Relaxed point defects in Mg3As2 (P-3m1)

Each is one defect in a periodic cell, named by the atoms that it adds and removes. Nearby atoms may have rearranged, and its site needn't be the most stable one. Unless it was free, the lattice is the bulk crystal's, which may come from another functional.

One As vacancy (As19Mg30, charge +3), loosely relaxed in r2SCAN+rVV10:
49
Lattice="6.3761 -3.6813 6.7111 8.5015 0 -6.7111 4.2507 7.3625 6.7111" pbc="T T T"
Mg 10.662 -1.272 -4.293
Mg 6.195 1.125 -2.516
Mg 10.777 1.14 -2.521
As 10.598 -1.205 -1.538
Mg 12.637 0.075 -0.072
Mg 4.306 -0.086 0.031
Mg 8.459 -0.289 0.17
Mg 10.846 3.812 0.157
As 10.538 1.273 1.429
As 6.385 1.198 1.47
As 8.5 4.876 1.462
As 8.508 -2.497 1.639
As 12.711 -2.478 1.578
As 2.153 1.189 1.567
As 14.878 1.252 1.611
As 12.807 4.888 1.592
Mg 14.875 -1.239 1.71
Mg 10.61 -1.162 2.384
Mg 12.694 2.414 2.372
Mg 4.276 2.454 2.375
Mg 8.438 2.464 2.378
Mg 10.646 6.093 2.379
Mg 6.383 -1.241 2.485
Mg 10.572 1.287 4.241
Mg 14.868 1.449 4.231
Mg 6.381 1.226 4.321
Mg 4.284 4.908 4.313
Mg 8.539 4.903 4.291
Mg 12.774 4.876 4.298
Mg 8.55 -2.445 4.383
As 10.671 6.145 5.143
As 10.693 -1.144 5.151
As 12.714 2.422 5.155
As 17.01 2.415 5.197
As 4.229 2.461 5.151
As 8.482 2.485 5.163
As 6.423 6.127 5.167
As 6.401 -1.217 5.253
Mg 8.626 0.119 6.671
Mg 6.444 3.732 6.727
Mg 4.297 7.204 6.674
Mg 10.618 3.681 6.782
Mg 14.82 3.664 6.774
Mg 12.51 0.165 6.851
As 10.612 1.249 8.331
As 8.539 4.9 8.318
Mg 8.521 2.474 9.147
Mg 12.777 2.435 9.165
Mg 8.521 4.911 11.086

One As vacancy (As19Mg30, charge -3), relaxed in r2SCAN+rVV10:
49
Lattice="6.3761 -3.6813 6.7111 8.5015 0 -6.7111 4.2507 7.3625 6.7111" pbc="T T T"
Mg 10.723 -1.181 -4.309
Mg 10.077 1.318 -2.4
Mg 7.139 1.662 -1.812
As 10.723 -1.232 -1.679
As 6.371 -1.028 -1.517
Mg 12.594 0.043 -0.138
Mg 8.744 -0.052 0.033
Mg 0.101 0.006 0.014
Mg 4.319 0.125 -0.029
Mg 6.313 3.716 0.143
Mg 10.803 3.769 0.184
As 12.748 -2.504 1.126
As 14.784 1.289 1.129
As 8.578 -2.443 1.531
As 2.067 1.231 1.465
As 10.707 1.213 1.62
As 8.606 4.934 1.612
As 12.764 4.977 1.612
As 6.275 1.239 1.703
Mg 14.683 -1.126 2.24
Mg 8.494 2.42 2.349
Mg 6.389 -1.25 2.382
Mg 10.88 -1.336 2.453
Mg 4.096 2.413 2.456
Mg 12.899 2.444 2.477
Mg 10.642 6.417 2.532
Mg 8.591 -2.451 4.244
Mg 10.685 1.213 4.301
Mg 4.183 4.882 4.283
Mg 8.592 4.941 4.309
Mg 6.254 1.246 4.442
Mg 12.722 5.029 4.35
Mg 14.615 0.639 4.665
As 6.431 -1.315 5.033
As 16.791 2.173 5.038
As 10.738 -1.263 5.092
As 3.949 2.431 5.088
As 8.522 2.451 5.058
As 6.349 6.092 5.099
As 12.728 2.57 5.158
Mg 8.546 -0.069 6.569
Mg 14.863 3.637 6.578
Mg 10.612 3.699 6.671
Mg 6.447 3.769 6.709
As 10.605 1.218 8.265
As 8.531 4.799 8.296
Mg 8.295 2.258 9.099
Mg 12.777 2.438 9.077
Mg 8.532 4.718 11.097

One As vacancy (As19Mg30, charge +1), relaxed in r2SCAN+rVV10:
49
Lattice="6.3761 -3.6813 6.7111 8.5015 0 -6.7111 4.2507 7.3625 6.7111" pbc="T T T"
Mg 10.668 -1.176 -4.273
Mg 6.641 1.37 -2.404
Mg 10.369 1.379 -2.377
As 10.613 -1.151 -1.571
Mg 12.723 0.032 -0.086
Mg 4.299 -0.007 -0.047
Mg 8.512 -0.212 0.138
Mg 10.832 3.806 0.154
As 12.77 -2.472 1.481
As 2.133 1.23 1.487
As 6.385 1.231 1.492
As 14.863 1.228 1.522
As 10.575 1.255 1.479
As 8.52 4.885 1.496
As 8.525 -2.495 1.583
As 12.799 4.915 1.621
Mg 14.88 -1.23 2.111
Mg 6.369 -1.242 2.414
Mg 10.687 -1.235 2.385
Mg 4.213 2.414 2.419
Mg 12.766 2.421 2.416
Mg 8.476 2.462 2.388
Mg 10.638 6.171 2.421
Mg 8.549 -2.443 4.324
Mg 14.865 0.941 4.319
Mg 6.362 1.244 4.308
Mg 10.597 1.251 4.276
Mg 4.252 4.9 4.32
Mg 8.539 4.922 4.301
Mg 12.773 4.886 4.338
As 6.397 -1.228 5.115
As 10.73 -1.209 5.096
As 4.179 2.437 5.136
As 12.775 2.389 5.134
As 6.391 6.128 5.138
As 10.656 6.221 5.125
As 16.954 2.377 5.156
As 8.493 2.486 5.155
Mg 8.547 0.031 6.691
Mg 14.853 3.631 6.688
Mg 6.398 3.732 6.734
Mg 4.274 7.311 6.694
Mg 12.527 0.106 6.829
Mg 10.611 3.658 6.755
As 10.588 1.224 8.317
As 8.503 4.888 8.288
Mg 12.756 2.423 9.134
Mg 8.443 2.44 9.156
Mg 8.491 4.888 11.056

One As vacancy (As19Mg30, charge -1), relaxed in r2SCAN+rVV10:
49
Lattice="6.3761 -3.6813 6.7111 8.5015 0 -6.7111 4.2507 7.3625 6.7111" pbc="T T T"
Mg 10.683 -1.179 -4.289
Mg 10.3 1.341 -2.444
Mg 6.848 1.657 -2.209
As 10.625 -1.148 -1.589
As 6.406 -0.957 -1.545
Mg 12.724 0.015 -0.077
Mg 4.308 0.088 -0.088
Mg 8.532 -0.193 0.144
Mg 10.808 3.818 0.181
As 12.74 -2.428 1.361
As 2.228 1.179 1.373
As 6.409 1.197 1.55
As 10.58 1.27 1.499
As 8.5 -2.504 1.573
As 14.818 1.158 1.554
As 8.602 4.943 1.591
As 12.774 4.958 1.619
Mg 14.93 -1.346 2.129
Mg 6.334 -1.271 2.418
Mg 10.692 -1.255 2.402
Mg 4.24 2.383 2.405
Mg 8.472 2.497 2.399
Mg 12.785 2.465 2.463
Mg 10.659 6.337 2.489
Mg 8.514 -2.467 4.304
Mg 6.364 1.214 4.316
Mg 10.607 1.271 4.298
Mg 4.237 4.855 4.283
Mg 8.603 4.981 4.334
Mg 12.713 5.005 4.358
Mg 14.685 0.757 4.502
As 10.649 -1.201 5.041
As 6.365 -1.273 5.109
As 16.904 2.279 5.123
As 4.163 2.406 5.127
As 12.699 2.563 5.15
As 6.367 6.09 5.109
As 8.486 2.51 5.155
Mg 8.586 -0.032 6.638
Mg 4.252 7.263 6.644
Mg 12.704 0.07 6.68
Mg 14.836 3.622 6.666
Mg 6.39 3.702 6.719
Mg 10.64 3.67 6.74
As 10.619 1.178 8.269
As 8.486 4.819 8.304
Mg 8.414 2.34 9.146
Mg 12.77 2.389 9.107
Mg 8.457 4.814 11.087

One As vacancy (As19Mg30, charge +2, atomic moments summing to 0.2 μB), relaxed in r2SCAN+rVV10:
49
Lattice="6.3761 -3.6813 6.7111 8.5015 0 -6.7111 4.2507 7.3625 6.7111" pbc="T T T"
Mg 10.668 -1.217 -4.286
Mg 6.451 1.262 -2.48
Mg 10.559 1.272 -2.465
As 10.605 -1.172 -1.56
Mg 12.677 0.052 -0.081
Mg 4.321 -0.036 -0.026
Mg 8.491 -0.25 0.16
Mg 10.835 3.808 0.164
As 12.745 -2.475 1.521
As 2.139 1.22 1.528
As 6.392 1.22 1.482
As 10.564 1.257 1.467
As 8.511 4.876 1.487
As 8.514 -2.505 1.602
As 14.866 1.243 1.553
As 12.802 4.91 1.607
Mg 14.874 -1.227 1.972
Mg 6.378 -1.239 2.447
Mg 10.645 -1.212 2.386
Mg 4.249 2.432 2.404
Mg 12.732 2.426 2.399
Mg 8.466 2.46 2.395
Mg 10.637 6.133 2.405
Mg 8.546 -2.448 4.345
Mg 6.372 1.238 4.318
Mg 14.87 1.164 4.254
Mg 10.588 1.259 4.271
Mg 4.261 4.908 4.321
Mg 8.538 4.912 4.302
Mg 12.776 4.879 4.322
As 10.714 -1.193 5.124
As 12.754 2.396 5.141
As 4.199 2.45 5.142
As 10.667 6.19 5.13
As 6.401 -1.223 5.167
As 16.971 2.403 5.171
As 8.489 2.484 5.168
As 6.403 6.13 5.155
Mg 8.578 0.06 6.686
Mg 14.825 3.623 6.71
Mg 6.416 3.751 6.731
Mg 4.276 7.273 6.687
Mg 10.615 3.665 6.777
Mg 12.519 0.126 6.854
As 10.593 1.235 8.326
As 8.521 4.902 8.292
Mg 8.475 2.466 9.145
Mg 12.763 2.423 9.151
Mg 8.505 4.906 11.061

One As vacancy (As19Mg30, charge -2, atomic moments summing to 0.3 μB), relaxed in r2SCAN+rVV10:
49
Lattice="6.3761 -3.6813 6.7111 8.5015 0 -6.7111 4.2507 7.3625 6.7111" pbc="T T T"
Mg 10.699 -1.182 -4.315
Mg 10.168 1.324 -2.416
Mg 7.101 1.688 -1.8
As 10.663 -1.17 -1.664
As 6.402 -0.992 -1.524
Mg 12.684 0.032 -0.122
Mg 4.297 0.103 -0.063
Mg 8.669 -0.146 0.113
Mg 10.777 3.811 0.182
As 12.693 -2.508 1.086
As 2.128 1.218 1.423
As 14.787 1.176 1.46
As 8.551 -2.474 1.553
As 6.335 1.213 1.597
As 10.638 1.241 1.577
As 8.606 4.953 1.621
As 12.751 4.975 1.61
Mg 14.716 -1.355 2.207
Mg 6.368 -1.265 2.39
Mg 10.842 -1.325 2.432
Mg 4.165 2.399 2.418
Mg 8.467 2.464 2.359
Mg 12.798 2.483 2.459
Mg 10.651 6.441 2.532
Mg 8.582 -2.438 4.272
Mg 6.302 1.221 4.309
Mg 10.616 1.231 4.3
Mg 4.229 4.865 4.283
Mg 8.606 4.958 4.335
Mg 12.712 5.023 4.343
Mg 14.666 0.738 4.465
As 6.418 -1.278 5.059
As 10.747 -1.236 5.07
As 16.869 2.217 5.065
As 4.072 2.416 5.117
As 8.469 2.468 5.116
As 12.702 2.562 5.143
As 6.368 6.104 5.117
Mg 8.533 -0.058 6.62
Mg 14.822 3.593 6.611
Mg 6.389 3.672 6.721
Mg 10.631 3.703 6.713
Mg 4.303 7.298 6.664
Mg 12.73 0.163 6.762
As 10.625 1.204 8.267
As 8.507 4.805 8.301
Mg 8.38 2.312 9.119
Mg 12.779 2.428 9.116
Mg 8.495 4.776 11.119

One Mg vacancy (As20Mg29, charge -2), relaxed in r2SCAN+rVV10:
49
Lattice="6.3761 -3.6813 6.7111 8.5015 0 -6.7111 4.2507 7.3625 6.7111" pbc="T T T"
Mg 10.637 -1.19 -4.352
Mg 10.442 1.346 -2.566
Mg 6.596 1.354 -2.59
As 10.627 -1.144 -1.613
As 8.511 2.469 -1.303
Mg 8.518 0.026 0.002
Mg 4.257 0.072 0.024
Mg 6.398 3.655 0.035
Mg 10.622 3.674 0.021
Mg 14.877 -3.544 0.093
Mg 12.81 -0.04 0.076
As 12.736 -2.479 1.456
As 2.139 1.228 1.489
As 14.853 1.214 1.499
As 8.482 -2.472 1.553
As 6.382 1.228 1.63
As 10.659 1.197 1.624
As 8.499 4.9 1.637
As 12.725 4.916 1.568
Mg 10.654 -1.286 2.376
Mg 6.366 -1.233 2.406
Mg 4.222 2.417 2.409
Mg 8.529 2.438 2.425
Mg 12.789 2.455 2.41
Mg 10.605 6.177 2.406
Mg 14.883 1.019 4.156
Mg 8.532 -2.448 4.318
Mg 6.363 1.248 4.343
Mg 10.663 1.197 4.347
Mg 4.235 4.907 4.33
Mg 12.768 4.918 4.323
Mg 8.524 4.935 4.36
As 10.709 -1.272 5.102
As 6.386 -1.233 5.102
As 4.188 2.437 5.131
As 12.816 2.441 5.147
As 16.95 2.423 5.096
As 10.656 6.214 5.142
As 8.528 2.454 5.163
As 6.359 6.138 5.159
Mg 14.927 3.649 6.715
Mg 10.647 3.672 6.708
Mg 8.387 -0.075 6.818
Mg 6.351 3.614 6.771
As 10.625 1.201 8.264
As 8.509 4.895 8.262
Mg 8.455 2.43 9.08
Mg 12.739 2.436 9.143
Mg 8.479 4.899 11.022

One interstitial As atom (As21Mg30, charge +1), loosely relaxed in r2SCAN+rVV10:
51
Lattice="6.3761 -3.6813 6.7111 8.5015 0 -6.7111 4.2507 7.3625 6.7111" pbc="T T T"
Mg 10.637 -1.169 -4.286
Mg 6.279 1.2 -2.416
Mg 10.575 1.315 -2.368
As 10.618 -1.141 -1.532
As 8.402 2.461 -1.542
Mg 4.304 -0.925 -0.198
Mg 14.872 -3.656 0.035
Mg 8.452 -0.008 -0.027
Mg 12.76 0.028 -0.003
Mg 10.644 3.704 0.02
As 4.159 1.487 0.373
As 8.456 -2.476 1.547
As 12.661 -2.451 1.539
As 8.501 4.915 1.483
As 12.795 4.931 1.538
As 6.537 1.166 1.641
As 14.868 1.248 1.564
As 1.884 1.274 1.639
As 10.675 1.3 1.561
Mg 10.554 -1.174 2.239
Mg 10.643 6.133 2.32
Mg 8.551 2.481 2.369
Mg 12.801 2.498 2.403
Mg 6.364 -1.266 2.478
Mg 14.687 -1.153 2.458
Mg 4.345 2.61 2.576
Mg 8.499 4.859 4.103
Mg 8.516 -2.46 4.3
Mg 14.891 1.238 4.348
Mg 10.652 1.466 4.284
Mg 12.814 4.936 4.267
Mg 6.424 1.222 4.357
Mg 4.256 4.955 4.364
As 10.587 -0.997 4.945
As 6.396 6.112 5.082
As 10.644 6.076 5.051
As 6.395 -1.225 5.192
As 4.264 2.48 5.17
As 8.494 2.533 5.183
As 12.816 2.526 5.154
As 17.014 2.454 5.193
Mg 12.784 0.12 6.674
Mg 6.373 3.684 6.744
Mg 10.642 3.678 6.749
Mg 14.823 3.726 6.731
Mg 8.424 0.126 6.763
As 10.614 1.272 8.234
As 8.481 4.815 8.423
Mg 12.743 2.452 9.072
Mg 8.5 2.383 9.193
Mg 8.483 4.927 11.13

One interstitial As atom (As21Mg30, charge +3), relaxed in r2SCAN+rVV10:
51
Lattice="6.3761 -3.6813 6.7111 8.5015 0 -6.7111 4.2507 7.3625 6.7111" pbc="T T T"
As 8.498 -0.017 -3.375
Mg 6.247 1.348 -2.33
Mg 10.775 1.289 -2.295
As 8.513 2.408 -1.607
As 10.586 -1.223 -1.549
Mg 4.253 0.004 -0.003
Mg 12.87 0.155 0.007
Mg 10.619 3.675 -0.012
Mg 8.48 -0.01 0.091
As 8.507 -2.494 1.528
As 12.815 -2.463 1.545
As 6.341 1.213 1.531
As 10.643 1.21 1.529
As 14.89 1.333 1.548
As 8.423 4.837 1.488
As 2.086 1.166 1.637
As 12.753 4.97 1.606
Mg 14.905 -1.065 2.319
Mg 10.474 6.067 2.282
Mg 6.407 -1.222 2.413
Mg 10.597 -1.246 2.388
Mg 8.495 2.416 2.376
Mg 12.734 2.446 2.424
Mg 4.252 2.459 2.444
Mg 8.486 -2.459 4.289
Mg 6.406 1.247 4.275
Mg 10.613 1.208 4.258
Mg 14.901 1.24 4.282
Mg 4.264 4.944 4.329
Mg 8.508 4.903 4.261
Mg 12.744 4.745 4.401
As 8.539 2.481 5.103
As 10.682 6.196 5.061
As 6.386 -1.186 5.174
As 10.533 -1.201 5.212
As 12.744 2.348 5.159
As 4.331 2.524 5.219
As 16.997 2.471 5.177
As 6.418 6.149 5.174
Mg 6.52 3.677 6.629
Mg 8.493 0.146 6.652
Mg 14.773 3.527 6.696
Mg 12.623 -0.001 6.783
Mg 10.648 3.53 6.763
As 8.612 4.88 8.199
As 10.598 1.199 8.311
Mg 6.53 6.017 9.04
Mg 12.729 2.436 9.141
Mg 8.523 2.471 9.157
Mg 8.549 4.924 11.029
Mg 10.665 3.696 13.318

One interstitial As atom (As21Mg30, charge -1), loosely relaxed in r2SCAN+rVV10:
51
Lattice="6.3761 -3.6813 6.7111 8.5015 0 -6.7111 4.2507 7.3625 6.7111" pbc="T T T"
Mg 10.396 -1.126 -4.409
Mg 10.83 1.275 -2.425
Mg 12.577 -2.367 -2.232
Mg 6.691 1.073 -2.23
As 10.279 -1.083 -1.792
As 8.722 2.527 -1.455
Mg 13.027 0.299 0.036
Mg 10.733 3.628 0.009
Mg 6.464 3.663 -0.017
Mg 8.696 -0.06 0.133
Mg 4.331 -0.047 0.05
As 11.994 -2.004 0.337
As 6.581 1.141 1.535
As 2.425 1.303 1.534
As 12.725 4.663 1.534
As 8.462 -2.459 1.629
As 10.675 1.224 1.623
As 14.978 1.206 1.634
As 8.367 4.925 1.629
As 13.57 -2.908 1.957
Mg 10.765 -1.301 2.404
Mg 4.522 2.43 2.39
Mg 8.609 2.488 2.424
Mg 6.325 -1.31 2.468
Mg 15.219 -1.167 2.531
Mg 12.813 2.328 2.487
Mg 10.58 5.871 2.457
Mg 8.625 -2.423 4.346
Mg 6.585 1.138 4.277
Mg 10.654 1.15 4.336
Mg 4.252 4.835 4.316
Mg 12.64 4.809 4.261
Mg 14.958 1.246 4.389
Mg 8.38 4.895 4.369
As 10.865 -1.326 5.081
As 4.492 2.409 5.121
As 6.483 -1.257 5.164
As 8.584 2.44 5.207
As 12.767 2.386 5.175
As 17.083 2.411 5.162
As 10.533 5.979 5.228
As 6.306 6.155 5.215
Mg 8.547 -0.031 6.788
Mg 14.535 3.494 6.791
Mg 6.403 3.63 6.818
Mg 10.595 3.697 6.752
As 10.632 1.198 8.261
As 8.385 4.938 8.39
Mg 8.569 2.497 9.198
Mg 12.648 2.489 9.205
Mg 10.608 3.672 13.242

One interstitial As atom (As21Mg30, charge +2, atomic moments summing to 0.5 μB), relaxed in r2SCAN+rVV10:
51
Lattice="6.3761 -3.6813 6.7111 8.5015 0 -6.7111 4.2507 7.3625 6.7111" pbc="T T T"
As 8.477 0.005 -3.367
Mg 10.668 1.286 -2.271
Mg 6.379 1.408 -2.226
As 10.531 -1.251 -1.588
As 8.556 2.641 -1.448
Mg 4.249 0.001 -0.001
Mg 12.902 0.12 -0.004
Mg 10.639 3.675 -0.009
Mg 8.507 -0.064 0.09
As 12.718 4.718 1.442
As 10.622 1.098 1.539
As 6.381 1.234 1.513
As 8.495 -2.526 1.556
As 12.875 -2.442 1.597
As 2.041 1.147 1.62
As 14.934 1.317 1.556
As 8.445 4.913 1.556
Mg 14.882 5.965 2.245
Mg 10.59 6.053 2.248
Mg 10.622 -1.337 2.442
Mg 6.413 -1.202 2.393
Mg 12.712 2.323 2.395
Mg 4.229 2.397 2.421
Mg 8.537 2.455 2.351
Mg 14.939 -1.038 2.478
Mg 6.438 1.269 4.237
Mg 12.713 4.724 4.228
Mg 8.473 -2.479 4.308
Mg 4.272 -2.348 4.268
Mg 10.587 1.16 4.273
Mg 14.929 1.358 4.313
Mg 8.532 4.965 4.278
Mg 4.227 4.905 4.35
As 6.395 -1.153 5.149
As 4.31 2.445 5.141
As 12.705 2.365 5.148
As 8.549 2.514 5.102
As 10.725 6.217 5.077
As 10.548 -1.248 5.228
As 17.023 2.579 5.168
As 6.383 6.128 5.187
Mg 6.392 -3.622 6.612
Mg 6.431 3.631 6.626
Mg 8.475 0.127 6.678
Mg 10.663 3.55 6.74
Mg 14.736 3.564 6.698
Mg 12.705 0.054 6.792
As 8.586 4.932 8.189
As 10.589 1.169 8.312
Mg 8.55 2.523 9.143
Mg 12.699 2.415 9.177

One interstitial Mg atom (As20Mg31, charge +1, atomic moments summing to 0.2 μB), relaxed in r2SCAN+rVV10:
51
Lattice="6.3761 -3.6813 6.7111 8.5015 0 -6.7111 4.2507 7.3625 6.7111" pbc="T T T"
Mg 8.505 0 -3.364
Mg 6.24 1.351 -2.35
Mg 10.796 1.292 -2.312
As 10.602 -1.231 -1.605
As 8.532 2.386 -1.628
Mg 4.254 0 -0.002
Mg 8.483 -0.007 0.036
Mg 12.784 0.024 0
Mg 10.629 3.677 -0.007
As 8.508 -2.475 1.536
As 6.348 1.209 1.526
As 10.63 1.219 1.516
As 14.885 1.33 1.536
As 8.41 4.858 1.504
As 12.793 -2.454 1.602
As 12.736 4.976 1.62
As 2.063 1.163 1.652
Mg 14.893 -1.05 2.337
Mg 10.47 6.064 2.302
Mg 6.396 -1.226 2.405
Mg 10.61 -1.229 2.376
Mg 4.233 2.445 2.409
Mg 8.493 2.434 2.374
Mg 12.731 2.464 2.385
Mg 10.623 1.228 4.245
Mg 8.495 -2.456 4.299
Mg 6.4 1.234 4.273
Mg 14.905 1.218 4.319
Mg 4.267 4.927 4.33
Mg 8.528 4.918 4.294
Mg 12.753 4.732 4.367
As 8.531 2.473 5.105
As 10.701 6.195 5.05
As 6.383 -1.207 5.169
As 10.54 -1.18 5.202
As 12.752 2.351 5.168
As 4.35 2.503 5.199
As 17.007 2.46 5.189
As 6.413 6.153 5.177
Mg 8.497 0.094 6.68
Mg 10.643 3.591 6.732
Mg 6.455 3.686 6.659
Mg 14.857 3.655 6.705
Mg 12.68 -0.004 6.756
As 8.601 4.862 8.213
As 10.605 1.209 8.309
Mg 12.737 2.447 9.142
Mg 6.526 6.008 9.06
Mg 8.513 2.454 9.17
Mg 8.534 4.908 11.041
Mg 10.657 3.686 13.379

As in place of one Mg atom (As21Mg29, charge +3), relaxed in r2SCAN+rVV10:
50
Lattice="6.3761 -3.6813 6.7111 8.5015 0 -6.7111 4.2507 7.3625 6.7111" pbc="T T T"
Mg 10.626 -1.223 -4.262
Mg 6.355 1.197 -2.275
Mg 10.711 1.182 -2.24
As 10.656 -1.281 -1.517
As 8.533 2.449 -1.544
Mg 4.421 -0.153 -0.15
Mg 12.779 -0.018 -0.076
Mg 8.526 -0.178 0.038
Mg 10.766 3.743 0.038
As 6.305 1.203 1.482
As 10.556 1.231 1.49
As 12.838 4.846 1.544
As 8.507 4.929 1.482
As 8.577 -2.463 1.554
As 12.987 -2.344 1.648
As 14.871 0.988 1.629
As 1.952 1.317 1.648
Mg 8.427 2.463 2.337
Mg 6.399 -1.251 2.387
Mg 10.685 -1.194 2.416
Mg 12.71 2.373 2.376
Mg 4.218 2.487 2.424
Mg 10.7 6.115 2.36
As 14.902 -1.242 2.646
Mg 10.523 1.245 4.245
Mg 8.534 4.911 4.222
Mg 8.544 -2.404 4.28
Mg 6.369 1.23 4.271
Mg 12.791 4.858 4.253
Mg 4.258 4.958 4.308
Mg 14.866 1.272 4.426
As 6.402 -1.216 5.133
As 12.67 2.411 5.098
As 10.684 6.088 5.089
As 6.425 6.21 5.129
As 10.637 -1.198 5.182
As 4.294 2.496 5.182
As 8.444 2.494 5.157
As 16.992 2.487 5.208
Mg 8.524 0.048 6.63
Mg 14.637 3.575 6.577
Mg 6.421 3.93 6.555
Mg 12.577 0.096 6.74
Mg 10.595 3.655 6.681
As 10.595 1.256 8.307
As 8.483 4.905 8.265
Mg 8.464 2.446 9.139
Mg 12.75 2.465 9.106
Mg 8.535 4.913 11.006
Mg 10.686 3.686 13.328

Mg in place of one As atom (As19Mg31, charge +1, atomic moments summing to 0.5 μB), relaxed in r2SCAN+rVV10:
50
Lattice="6.3761 -3.6813 6.7111 8.5015 0 -6.7111 4.2507 7.3625 6.7111" pbc="T T T"
Mg 10.688 -1.189 -4.3
Mg 6.498 1.316 -2.322
Mg 10.551 1.301 -2.271
As 10.671 -1.255 -1.589
Mg 8.505 2.473 -0.414
Mg 8.5 -0.418 -0.057
Mg 4.266 -0.011 -0.051
Mg 10.998 3.913 -0.058
Mg 12.808 -0.04 -0.044
As 6.446 1.237 1.438
As 10.503 1.275 1.406
As 8.499 4.837 1.429
As 8.524 -2.532 1.538
As 12.802 -2.438 1.575
As 2.159 1.242 1.561
As 14.838 1.169 1.6
As 12.809 4.95 1.563
Mg 10.646 -1.216 2.339
Mg 12.717 2.438 2.341
Mg 14.922 -1.262 2.357
Mg 6.397 -1.224 2.359
Mg 4.291 2.42 2.402
Mg 10.596 6.147 2.371
Mg 8.459 2.478 2.529
Mg 10.569 1.25 4.227
Mg 12.754 4.921 4.236
Mg 8.508 -2.474 4.259
Mg 6.413 1.21 4.309
Mg 4.251 4.921 4.253
Mg 8.492 4.907 4.301
Mg 14.841 1.091 4.398
As 6.413 -1.226 5.11
As 10.597 -1.208 5.062
As 4.326 2.449 5.132
As 12.691 2.488 5.065
As 16.994 2.478 5.109
As 6.37 6.134 5.109
As 10.594 6.143 5.078
As 8.495 2.471 5.195
Mg 12.363 0.225 6.608
Mg 14.872 3.655 6.621
Mg 6.395 -3.661 6.693
Mg 8.499 -0.043 6.703
Mg 6.387 3.738 6.675
Mg 10.626 3.693 6.674
As 8.52 4.91 8.235
As 10.561 1.22 8.281
Mg 12.753 2.385 9.074
Mg 8.425 2.459 9.102
Mg 8.552 4.911 10.977

Mg in place of one As atom (As19Mg31, charge +3), loosely relaxed in r2SCAN+rVV10:
50
Lattice="6.3761 -3.6813 6.7111 8.5015 0 -6.7111 4.2507 7.3625 6.7111" pbc="T T T"
Mg 10.715 -1.188 -4.315
Mg 6.477 1.304 -2.476
Mg 10.558 1.286 -2.424
As 10.645 -1.206 -1.599
Mg 8.454 2.437 -0.193
Mg 12.749 -0.012 -0.109
Mg 8.527 -0.526 0.021
Mg 4.309 -0.016 -0.048
Mg 11.042 3.944 0.023
As 6.464 1.242 1.405
As 10.447 1.308 1.385
As 8.512 4.793 1.378
As 12.772 -2.463 1.505
As 2.161 1.248 1.522
As 14.819 1.208 1.543
As 8.558 -2.58 1.581
As 12.84 4.95 1.584
Mg 14.891 -1.241 2.097
Mg 10.654 -1.201 2.321
Mg 12.695 2.434 2.323
Mg 6.425 -1.241 2.393
Mg 4.288 2.442 2.375
Mg 10.62 6.132 2.354
Mg 8.414 2.497 2.626
Mg 10.536 1.275 4.234
Mg 12.78 4.895 4.238
Mg 8.554 -2.472 4.297
Mg 14.825 1.112 4.266
Mg 4.251 4.933 4.27
Mg 6.374 1.214 4.37
Mg 8.54 4.913 4.395
As 6.423 -1.243 5.109
As 10.681 -1.174 5.052
As 12.698 2.438 5.053
As 16.954 2.414 5.119
As 4.24 2.454 5.117
As 6.396 6.124 5.122
As 10.656 6.203 5.065
As 8.472 2.479 5.248
Mg 14.851 3.632 6.637
Mg 8.531 -0.004 6.702
Mg 12.271 0.3 6.672
Mg 6.389 3.773 6.708
Mg 4.293 7.335 6.679
Mg 10.648 3.664 6.766
As 10.547 1.25 8.318
As 8.549 4.917 8.251
Mg 12.78 2.348 9.124
Mg 8.41 2.473 9.101
Mg 8.541 4.896 11

Mg in place of one As atom (As19Mg31, charge -1, atomic moments summing to 0.6 μB), relaxed in r2SCAN+rVV10:
50
Lattice="6.3761 -3.6813 6.7111 8.5015 0 -6.7111 4.2507 7.3625 6.7111" pbc="T T T"
Mg 10.703 -1.17 -4.301
Mg 10.305 1.369 -2.328
Mg 6.739 1.508 -2.301
As 10.678 -1.216 -1.618
Mg 8.502 2.504 -0.28
Mg 12.686 0.019 -0.058
Mg 8.553 -0.356 -0.03
Mg 4.327 0.068 -0.032
Mg 10.974 3.912 -0.026
As 12.742 -2.467 1.443
As 2.19 1.214 1.464
As 10.548 1.241 1.54
As 14.795 1.221 1.513
As 8.513 -2.528 1.562
As 6.431 1.236 1.587
As 8.56 4.867 1.582
As 12.789 4.968 1.593
Mg 14.897 -1.264 2.186
Mg 10.672 -1.262 2.395
Mg 6.394 -1.226 2.412
Mg 4.251 2.393 2.436
Mg 12.728 2.46 2.416
Mg 10.605 6.23 2.461
Mg 8.471 2.475 2.605
Mg 4.224 4.889 4.244
Mg 8.51 -2.497 4.291
Mg 10.609 1.231 4.27
Mg 12.741 4.974 4.286
Mg 14.729 0.854 4.407
Mg 6.37 1.212 4.372
Mg 8.544 4.948 4.356
As 6.409 -1.258 5.136
As 10.627 -1.248 5.059
As 4.218 2.43 5.124
As 16.93 2.394 5.061
As 12.704 2.546 5.113
As 6.343 6.091 5.127
As 10.623 6.258 5.142
As 8.51 2.473 5.227
Mg 12.446 0.196 6.573
Mg 14.893 3.624 6.624
Mg 8.561 -0.068 6.652
Mg 6.352 3.696 6.699
Mg 10.648 3.718 6.696
Mg 4.244 7.325 6.67
As 10.583 1.196 8.268
As 8.529 4.892 8.261
Mg 8.399 2.409 9.09
Mg 12.772 2.371 9.099
Mg 8.536 4.867 11.017
